Relaxed surfaces of Th6Na6SrF30 (R-3)

Miller indices refer to the conventional cell with roughly a = 14.8 Å, c = 9.9 Å. A slab's termination, or an adsorbate's site, needn't be the most stable one. Unless it was free, the lattice is the bulk crystal's, which may come from another functional.

A (13-41) slab (120 F, 24 Na, 4 Sr and 24 Th atoms), relaxed in r2SCAN+rVV10 with the first 64 atoms held:
172
Lattice="10.6609 0 0 4.0072 17.1163 0 0 0 28.6077" pbc="T T F"
F 0.699 2.414 11.925
F 12.405 10.439 11.993
F 4.679 13.151 11.999
Th 9.228 1.62 12.388
F 10.863 6.009 12.468
Th 8.489 5.92 12.574
Na 11.556 8.339 12.57
Na 3.923 10.883 12.582
Th 6.779 13.554 12.633
Na 14.002 14.927 12.626
Sr 2.334 0.387 12.653
Na 5.335 2.963 12.68
Th 1.897 4.336 12.673
Na 4.753 7.006 12.725
Na 7.781 9.551 12.736
Th 10.848 11.969 12.732
F 8.474 11.881 12.838
Th 10.109 16.27 12.918
F 3.997 4.739 13.307
F 6.932 7.45 13.313
F 7.977 15.476 13.381
F 3.179 8.528 13.462
F 10.243 9.978 13.533
F 12.889 12.965 13.488
F 4.761 0.915 13.557
F 5.46 15.189 13.578
F 7.471 2.502 13.749
F 5.981 11.534 13.662
F 12.295 16.939 13.66
F 10.323 14.059 13.767
F 10.745 0.875 14.071
F 2.17 2.603 14.194
F 7.168 5.172 14.413
F 9.254 6.899 14.536
F 3.022 10.832 14.841
F 1.866 5.272 14.859
F 11.711 7.952 14.948
F 7.364 13.357 14.946
F 7.885 9.701 15.029
F 4.576 6.859 15.051
F 11.117 11.925 15.12
F 13.763 14.913 15.075
F 10.166 16.362 15.145
F 5.368 9.415 15.227
F 2.405 0.324 15.294
F 5.341 3.035 15.301
Th 3.235 8.621 15.69
F 4.871 13.01 15.77
Na 4.584 0.768 15.883
Th 7.441 3.439 15.934
Na 4.003 4.811 15.928
Th 13.158 12.922 15.876
Na 5.563 15.34 15.871
Th 0.848 1.854 16.033
Sr 7.003 7.388 15.955
Na 10.004 9.964 15.982
Th 6.566 11.337 15.975
Na 9.422 14.007 16.026
Na 12.45 16.552 16.038
F 9.136 1.765 16.139
Th 10.771 6.154 16.22
F 8.666 11.74 16.608
F 11.601 14.451 16.615
F 8.639 5.361 16.683
F 12.356 8.257 7.894
F 4 9.775 7.963
F 7.664 4.266 8.102
F 6.062 15.887 8.11
F 6.617 10.91 8.24
F 9.935 15.381 8.158
F 6.427 7.488 8.373
F 9.828 10.074 8.353
F 7.696 13.66 8.448
F 13.095 12.957 8.506
F 4.566 0.822 8.581
F 3.988 5.7 8.588
F 10.519 12.686 8.582
F 10.644 5.987 8.722
F 11.031 2.071 8.904
Na 9.801 3.809 8.889
F 12.199 16.851 9.102
Sr 12.409 10.612 9.237
Na 4.274 16.993 9.23
Th 8.567 11.735 9.27
Th 7.916 15.93 9.285
Na 6.613 1.351 9.361
Th 6.212 5.31 9.354
Th 1.981 6.692 9.373
Na 2.48 2.356 9.496
Na 9.311 8.095 9.482
Th 11.754 14.649 9.475
Th 5.43 9.37 9.571
F 5.419 3.294 9.75
Na 4.536 13.209 9.653
F 13.975 14.99 9.947
F 3.297 8.472 10.102
F 2.276 0.336 10.225
F 8.276 6.074 10.195
F 7.733 9.569 10.157
F 4.026 11.085 10.21
F 1.66 4.471 10.261
F 11.355 8.23 10.359
F 5.451 7.078 10.637
F 8.648 3.099 10.75
F 6.7 12.049 10.683
F 10.074 10.85 10.799
F 12.043 12.711 10.849
F 6.382 14.962 10.866
F 8.463 16.998 11.321
F 7.077 0.992 11.602
F 2.658 6.366 11.643
F 14.467 17.045 11.625
F 3.24 2.737 11.727
F 6.52 4.869 11.693
F 5.547 9.475 11.795
F 11.954 15.219 11.754
F 9.139 7.916 11.875
F 9.621 3.893 13.108
F 10.378 3.881 15.5
F 4.206 16.974 16.733
F 7.798 15.415 16.813
F 2.817 2.905 16.915
F 6.098 5.037 16.88
F 12.052 9.672 16.853
F 6.68 1.408 16.964
F 2.261 6.782 17.005
F 9.539 7.845 16.983
F 4.882 7.892 17.286
F 6.963 9.929 17.742
F 11.963 12.179 17.759
F 13.932 14.041 17.809
F 11.351 4.676 17.858
F 6.645 12.842 17.925
F 3.886 0.697 17.971
F 12.651 16.661 18.249
F 7.678 3.303 18.347
F 1.062 1.7 18.413
F 7.062 7.438 18.382
F 9.319 13.806 18.397
F 5.612 15.321 18.45
F 10.048 16.419 18.506
F 10.031 9.9 18.661
F 3.919 4.48 18.858
Na 8.809 11.681 18.955
Th 7.915 15.521 19.037
Na 6.858 5.418 19.112
Th 12.252 10.242 19.133
Na 4.034 16.796 19.126
Th 7.357 1.082 19.235
Na 2.725 6.423 19.247
Th 3.125 2.464 19.253
Th 5.429 8.96 19.323
Th 4.778 13.156 19.337
Na 9.071 7.898 19.377
Sr 11.597 14.278 19.371
F 11.806 8.039 19.506
Na 10.198 3.965 19.719
F 8.967 5.703 19.704
F 9.355 1.787 19.886
F 5.35 2.075 20.02
F 4.771 6.952 20.027
F 13.487 12.205 20.026
F 10.911 11.934 20.102
F 2.91 0.287 20.235
F 5.649 11.23 20.159
F 3.516 14.816 20.255
F 3.41 9.51 20.45
F 6.728 13.981 20.368
F 1.673 3.508 20.505
F 7.283 9.004 20.498
F 9.345 15.116 20.645
F 11.65 16.633 20.714

A (10-10) slab (90 F, 18 Na, 3 Sr and 18 Th atoms), relaxed in r2SCAN+rVV10 with the first 56 atoms held:
129
Lattice="9.7889 0 0 0 14.6015 0 0 0 29.2774" pbc="T T F"
F 2.579 6.036 12.025
F 7.712 6.149 12.148
Na 4.88 6.226 12.114
F 5.952 13.078 12.066
Th 1.468 12.17 12.225
F 8.96 12.186 12.416
F 1.186 3.842 12.594
F 5.842 4.006 12.557
Na 8.142 3.833 12.678
F 5.952 1.074 12.843
F 7.21 10.041 12.877
F 0.37 7.212 13.009
F 2.077 9.992 13.037
F 3.633 2.565 13.083
Na 4.909 10.06 13.087
F 3.633 12.125 13.237
F 0.574 14.153 13.205
F 8.96 1.824 13.441
F 5.697 7.893 13.473
Th 1.468 1.666 13.551
Th 7.994 8.066 13.554
Th 1.795 5.635 14.074
Th 5.058 13.836 14.071
F 4.091 5.477 14.184
F 7.354 14.01 14.153
F 2.689 7.75 14.421
F 9.419 9.777 14.388
F 9.419 4.736 14.542
Na 8.142 11.843 14.539
F 2.893 0.089 14.616
F 1.186 11.911 14.588
F 5.842 11.861 14.748
F 7.1 6.227 14.782
Na 4.909 3.467 14.948
F 2.077 3.459 15.031
F 7.21 3.295 15.068
F 4.091 9.716 15.209
Th 1.795 9.732 15.4
Na 8.172 1.074 15.511
F 5.34 1.151 15.477
F 0.684 1.265 15.6
F 7.1 8.824 15.559
Sr 4.894 7.301 15.92
F 9.105 13.336 16.24
F 2.689 5.778 16.281
Na 1.617 13.527 16.329
Th 7.994 4.869 16.44
F 4.449 13.45 16.363
F 5.697 4.885 16.631
F 7.712 11.143 16.809
F 2.579 11.306 16.772
Na 4.88 11.134 16.893
F 3.947 2.741 17.092
F 2.689 8.375 17.059
F 6.896 14.513 17.224
F 8.603 2.691 17.252
F 4.98 7.665 7.46
F 6.017 13.372 7.864
Na 8.128 13.822 8.058
F 4.687 10.976 8.341
F 7.825 5.057 8.366
F 7.325 8.541 8.92
F 9.192 0.854 8.986
F 1.115 3.106 8.97
F 3.822 1.966 9.101
F 2.738 8.728 9.105
F 3.281 13.922 9.07
Na 8.626 3.057 9.167
Th 4.89 8.821 9.22
Th 1.744 1.049 9.493
F 0.605 6.881 9.774
Th 5.151 12.787 9.792
Th 8.219 6.572 9.879
F 7.55 12.83 9.97
F 5.808 0.377 10.217
F 5.895 6.812 10.193
Na 1.739 4.783 10.382
F 4.06 4.371 10.481
F 5.907 10.627 10.531
F 0.918 13.618 10.502
F 9.145 4.652 10.655
F 3.251 11.733 10.713
F 7.219 2.463 10.809
F 0.647 10.6 10.901
Na 8.147 10.733 10.904
Na 1.75 8.437 11.144
Th 4.897 2.454 11.167
F 0.345 1.461 11.304
F 8.559 8.463 11.273
F 4.151 8.576 11.344
Sr 8.074 0.068 11.765
F 3.605 14.371 12.12
Na 1.659 2.889 17.254
F 0.334 9.984 17.28
F 0.36 4.872 17.378
F 7.095 6.856 17.408
F 2.387 0.584 17.638
F 5.633 9.187 17.661
Th 4.706 0.765 17.791
Th 7.96 8.963 17.802
Th 8.252 12.898 18.257
Th 1.829 6.485 18.435
Na 4.804 4.37 18.532
F 4.205 6.637 18.454
F 9.225 0.373 18.587
F 6.175 2.421 18.655
F 6.07 11.944 18.711
F 2.679 4.477 18.81
F 7.732 4.615 18.795
F 9.515 7.661 18.842
F 3.721 13.403 18.927
Na 1.845 10.517 18.982
F 0.669 12.715 18.996
F 0.755 2.534 19.294
F 8.469 10.783 19.28
Th 8.354 2.366 19.644
Na 4.684 8.539 19.577
F 7.046 8.216 19.75
F 2.384 8.324 19.687
F 3.812 1.367 19.772
F 3.957 10.752 19.945
Sr 1.654 0.274 19.984
F 0.731 5.758 20.218
Na 8.362 6.175 20.357
Th 4.976 12.611 20.678
F 9.397 1.053 21.136
F 8.004 3.804 21.221
F 3.182 13.618 21.533
F 6.061 11.677 22.22

A (11-20) slab (60 F, 12 Na, 2 Sr and 12 Th atoms), relaxed in r2SCAN+rVV10 with the first 33 atoms held:
86
Lattice="9.0396 0 0 3.5334 9.1289 0 0 0 29.6854" pbc="T T F"
F 5.859 7.613 12.265
F 2.527 1.632 12.408
Th 3.432 3.744 12.581
F 8.319 6.661 12.89
Na 11.608 7.769 12.89
F 10.554 5.14 12.967
F 8.988 0.754 13.081
F 4.979 2.187 13.339
Th 7.36 2.224 13.482
F 6.429 0.122 13.639
Th 6.45 6.426 14.247
F 7.1 8.637 14.231
F 4.724 4.773 14.292
F 7.705 4.412 14.381
F 4.348 7.542 14.507
Na 1.883 1.037 14.575
F 2.518 3.258 14.556
F 10.848 7.032 15.111
F 8.96 2.258 15.274
Na 9.905 4.929 15.283
Na 8.955 8.764 15.649
F 6.366 2.307 15.658
F 8.012 6.662 15.821
F 3.769 1.306 16.376
Na 4.404 3.528 16.358
F 5.472 6.151 16.426
F 7.621 0.153 16.551
F 5.096 8.921 16.64
F 2.72 5.057 16.701
Th 3.37 7.267 16.685
F 8.897 4.442 17.293
Th 7.966 2.341 17.45
F 1.307 2.377 17.593
F 4.565 2.571 7.707
F 5.767 7.766 7.99
Na 3.087 0.757 8.134
F 7.5 1.127 8.237
Na 2.523 4.249 8.416
F 1.689 2.288 8.631
F 3.332 6.402 8.777
F 9.818 5.821 8.985
Na 10.739 8.064 9.075
Th 6.147 2.503 9.229
F 5.492 4.773 9.334
F 5.236 0.39 9.439
F 8.073 3.738 9.663
Th 5.113 7.07 9.953
F 2.613 0.007 10.203
F 7.474 6.768 10.278
F 3.503 8.563 10.463
Na 0.984 1.543 10.568
F 4.363 2.593 10.744
F 2.066 4.081 10.687
Th 9.133 5.352 11.008
F 10.04 7.459 11.192
F 6.807 1.548 11.299
F 3.858 5.922 11.772
Sr 7.982 9.091 11.806
F 8.957 3.218 12.119
Na 7.335 5.971 17.868
F 8.262 8.464 18.029
F 6.328 3.754 18.065
F 10.588 7.01 18.176
Th 2.816 0.778 18.357
F 3.703 2.896 18.536
F 4.039 6.127 18.666
Sr 1.833 4.52 19.019
F 6.865 1.269 19.322
F 6.172 7.659 19.435
F 8.749 3.238 19.533
F 8.744 5.947 19.682
Th 9.52 8.097 20.076
F 4.386 0.713 20.19
Na 5.223 2.954 20.214
F 1.91 1.889 20.263
F 3.855 4.651 20.75
Th 4.448 6.847 20.804
F 11.147 6.538 20.861
Th 8.762 1.572 21.151
F 7.006 2.949 21.531
F 7.063 0.115 21.801
Na 8.079 5.081 21.806
F 8.505 7.377 21.836
F 6.04 5.926 21.93
F 4.352 8.782 22.078
F 9.558 3.329 22.211

A (21-31) slab (90 F, 18 Na, 3 Sr and 18 Th atoms), relaxed in r2SCAN+rVV10 with the first 47 atoms held:
129
Lattice="9.0396 0 0 -0.7803 15.5181 0 0 0 28.5818" pbc="T T F"
F 0.079 7.054 11.986
F 4.254 1.763 12.105
F 7.539 12.57 12.182
F 2.674 7.278 12.301
Na 4.636 8.685 12.344
F 5.473 4.137 12.359
F 0.142 9.932 12.739
Na 1.788 11.592 12.703
F 2.019 0.456 12.889
F 2.925 13.736 12.878
F 8.225 3.3 13.117
F 5.078 12.023 13.182
Th -0.679 14.561 13.205
Th 6.123 2.194 13.413
F 5.271 6.733 13.405
F 2.702 9.637 13.529
Na 3.618 4.916 13.55
F 1.725 3.134 13.89
Th 1.073 8.151 13.867
F 7.732 8.251 13.976
F 0.226 12.616 14.045
F 1.419 5.798 14.103
F 7.849 0.756 14.231
Sr 7.273 10.897 14.291
F 7.477 5.521 14.351
F 4.868 0.479 14.479
F 5.28 9.178 14.537
F 6.814 13.544 14.606
F 4.561 3.142 14.691
Th 4.433 13.644 14.715
Na 2.668 1.36 15.031
F 2.805 12.158 15.053
Th 0.163 4.083 15.169
F 0.235 15.062 15.176
Th 6.185 7.233 15.377
F 0.428 9.771 15.4
F 7.101 2.976 15.465
F 4.267 5.82 15.693
F 2.581 8.059 15.703
F 5.364 11.863 15.843
Na 3.718 10.203 15.879
F 0.814 2.14 16.223
Na 0.87 13.11 16.238
F 2.832 14.517 16.281
F 7.007 9.225 16.4
F 2.032 4.514 16.477
F 5.427 14.74 16.596
F 2.05 9.366 7.113
F 1.792 12.171 8.009
Na 1.593 1.301 8.276
F 4.461 8.704 8.554
F 5.902 2.463 8.66
F 4.797 11.501 8.741
F 7.499 8.903 8.806
Th 2.735 10.39 8.817
Na 8.084 4.098 8.929
F 2.109 4.529 8.948
Th 6.16 7.235 8.975
F 8.594 6.428 9.107
F 4.069 15.456 9.051
F 8.792 2.052 9.164
F 1.323 14.919 9.229
Na 0.182 12.919 9.391
Th 6.952 0.708 9.629
F 7.493 11.502 9.695
F 6.353 5.114 9.829
F 3.966 6.307 9.793
F 1.674 8.45 9.832
F 6.618 13.983 9.882
F 2.713 1.813 10.117
Sr 4.387 3.689 10.137
Th 1.587 6.189 10.363
F 1.25 11.076 10.405
F 3.621 13.153 10.483
Na 8.44 9.699 10.671
Th 5.687 12.033 10.848
F 0.069 4.596 10.915
F 3.941 10.383 10.939
Th 2.697 15.243 10.991
F 6.832 2.478 11.096
F 6.381 7.581 11.094
F 8.612 0.516 11.432
F 0.757 13.826 11.468
F 2.651 4.555 11.597
Na 1.003 2.663 11.676
F 6.457 10.17 11.9
Na 7.182 5.623 12.05
F 5.617 14.533 12.699
F -0.111 7.261 15.883
Na 8.144 0.654 16.531
F 8.089 11.625 16.682
Na 5.284 3.614 16.906
F 3.635 1.722 16.985
F 6.714 5.76 17.15
F 4.749 7.968 17.114
F 8.494 3.798 17.486
F 8.164 14.214 17.488
Th 2.809 6.552 17.591
F 1.565 11.412 17.643
F 6.218 1.68 17.667
Th -0.181 9.762 17.733
Na 6.105 12.095 17.91
F 1.885 8.642 18.098
Th 4.7 0.088 18.219
F 4.256 10.718 18.177
Sr 1.9 2.588 18.445
F 3.573 4.464 18.465
F 7.927 7.812 18.7
F 3.833 13.345 18.749
F 8.973 1.163 18.753
F 1.54 15.488 18.789
F 7.053 10.292 18.887
Th 8.374 5.568 18.953
Na 5.324 8.875 19.191
F 6.534 4.225 19.418
F 4.184 6.876 19.353
F 1.437 6.339 19.531
F 5.952 15.367 19.475
F 4.177 1.747 19.633
Th -0.654 14.56 19.607
Na 7.243 2.178 19.652
F 0.709 10.294 19.84
Th 2.771 11.404 19.765
F 7.047 12.891 19.775
F 0.384 3.813 19.922
F 1.046 13.09 20.028
Na 4.694 4.976 20.306
F 3.714 9.624 20.573
F 3.456 12.429 21.469

A (0001) slab (120 F, 24 Na, 4 Sr and 24 Th atoms), relaxed in r2SCAN+rVV10 with the first 68 atoms held:
172
Lattice="14.6015 0 0 7.3008 12.6453 0 0 0 27.9325" pbc="T T F"
F 12.778 6.694 11.532
F 17.017 7.719 11.532
F 14.01 10.878 11.532
F 3.842 0.889 11.889
F 11.911 2.883 11.889
F 6.149 8.874 11.889
Th 12.17 0.52 12.171
Th 1.666 1.846 12.171
Th 8.066 10.28 12.171
Na 13.527 4.624 12.32
Na 17.36 5.597 12.35
Na 10.768 7.458 12.35
Sr 14.602 8.43 12.335
Na 18.435 9.403 12.32
Na 11.843 11.264 12.32
Na 15.676 12.236 12.35
Th 5.635 2.369 12.499
Th 9.732 3.695 12.499
Th 6.535 6.581 12.499
F 9.992 1.332 12.78
F 3.459 3.326 12.78
F 8.452 7.987 12.78
F 15.193 5.983 13.138
F 12.186 9.141 13.138
F 16.425 10.167 13.138
F 6.036 0.32 13.282
F 11.306 5.067 13.282
F 4.56 7.258 13.282
F 7.75 2.716 13.392
F 5.778 4.576 13.392
F 8.375 5.354 13.392
F 14.69 2.911 13.597
F 9.777 11.113 13.597
F 19.337 11.267 13.597
F 2.565 1.378 14.336
F 12.125 1.532 14.336
F 7.212 9.735 14.336
F 13.527 7.292 14.54
F 16.125 8.069 14.54
F 14.153 9.93 14.54
F 17.342 5.387 14.65
F 10.596 7.578 14.65
F 15.867 12.325 14.65
F 5.477 2.479 14.795
F 9.716 3.504 14.795
F 6.709 6.663 14.795
F 13.45 4.658 15.152
F 18.444 9.319 15.152
F 11.911 11.313 15.152
Th 15.367 6.064 15.434
Th 12.17 8.95 15.434
Th 16.268 10.276 15.434
Na 6.226 0.409 15.583
Na 10.06 1.382 15.613
Na 3.467 3.243 15.613
Sr 7.301 4.215 15.598
Na 11.134 5.188 15.583
Na 4.542 7.049 15.583
Na 8.375 8.021 15.613
Th 13.836 2.366 15.762
Th 20.236 10.799 15.762
Th 9.732 12.125 15.762
F 15.753 3.772 16.043
F 9.992 9.762 16.043
F 18.06 11.756 16.043
F 7.893 1.768 16.401
F 4.885 4.926 16.401
F 9.124 5.951 16.401
F 9.721 1.133 7.771
F 3.422 3.66 7.771
F 8.759 7.852 7.771
F 6.222 2.968 7.998
F 8.921 3.904 7.998
F 6.76 5.773 7.998
F 14.946 6.77 7.964
F 12.991 8.962 7.964
F 15.867 9.559 7.964
F 6.544 0.168 8.206
F 11.184 5.583 8.206
F 4.175 6.894 8.206
F 14.163 2.191 8.309
F 20.224 11.17 8.309
F 9.417 11.93 8.309
Th 8.069 1.893 8.914
Th 4.906 4.71 8.914
Th 8.927 6.041 8.914
Sr 0 0 9.024
Na 3.638 0.64 9.046
Na 12.228 2.83 9.046
Na 6.036 9.175 9.046
Na 15.583 3.717 9.079
Na 10.029 9.937 9.079
Na 18.193 11.637 9.079
Th 12.919 6.871 9.237
Th 16.793 7.753 9.237
Th 14.093 10.667 9.237
F 13.371 4.702 9.65
F 17.242 5.439 9.632
F 10.691 7.639 9.632
F 18.445 9.229 9.65
F 11.988 11.36 9.65
F 15.872 12.212 9.632
F 12.014 0.802 9.918
F 1.988 1.84 9.918
F 7.9 10.004 9.918
F 9.761 2.6 10.327
F 4.672 2.892 10.327
F 7.469 7.153 10.327
F 14.968 6.882 10.421
F 13.078 8.887 10.421
F 15.759 9.521 10.421
F 7.059 1.253 10.944
F 9.987 5.487 10.944
F 4.856 5.905 10.944
F 14.147 1.495 11.256
F 20.835 11.504 11.256
F 8.823 12.291 11.256
F 15.75 3.882 11.411
F 10.089 9.71 11.411
F 17.966 11.699 11.411
F 3.936 0.946 16.522
F 11.814 2.936 16.522
F 6.152 8.763 16.522
F 13.08 0.354 16.677
F 1.067 1.141 16.677
F 7.755 11.15 16.677
F 17.046 6.74 16.988
F 11.915 7.159 16.988
F 14.843 11.392 16.988
F 6.143 3.124 17.512
F 8.824 3.758 17.512
F 6.935 5.763 17.512
F 14.433 5.492 17.606
F 17.23 9.754 17.606
F 12.141 10.045 17.606
F 14.002 2.641 18.015
F 19.914 10.805 18.015
F 9.888 11.844 18.015
F 6.03 0.433 18.301
F 9.914 1.286 18.283
F 3.457 3.416 18.283
F 11.211 5.006 18.301
F 4.661 7.206 18.301
F 8.531 7.943 18.283
Th 7.81 1.978 18.695
Th 5.109 4.893 18.695
Th 8.983 5.774 18.695
Sr 0 0 18.908
Na 3.71 1.008 18.853
Na 11.874 2.709 18.853
Na 15.866 3.47 18.887
Na 6.319 8.929 18.853
Na 9.674 9.815 18.887
Na 18.265 12.005 18.887
Th 12.975 6.604 19.018
Th 16.996 7.935 19.018
Th 13.833 10.752 19.018
F 12.485 0.716 19.623
F 1.678 1.475 19.623
F 7.739 10.454 19.623
F 17.728 5.751 19.726
F 10.719 7.062 19.726
F 15.358 12.477 19.726
F 15.142 6.872 19.934
F 12.982 8.741 19.934
F 15.681 9.678 19.934
F 6.035 3.086 19.968
F 8.911 3.684 19.968
F 6.956 5.875 19.968
F 13.143 4.793 20.161
F 18.481 8.985 20.161
F 12.181 11.512 20.161
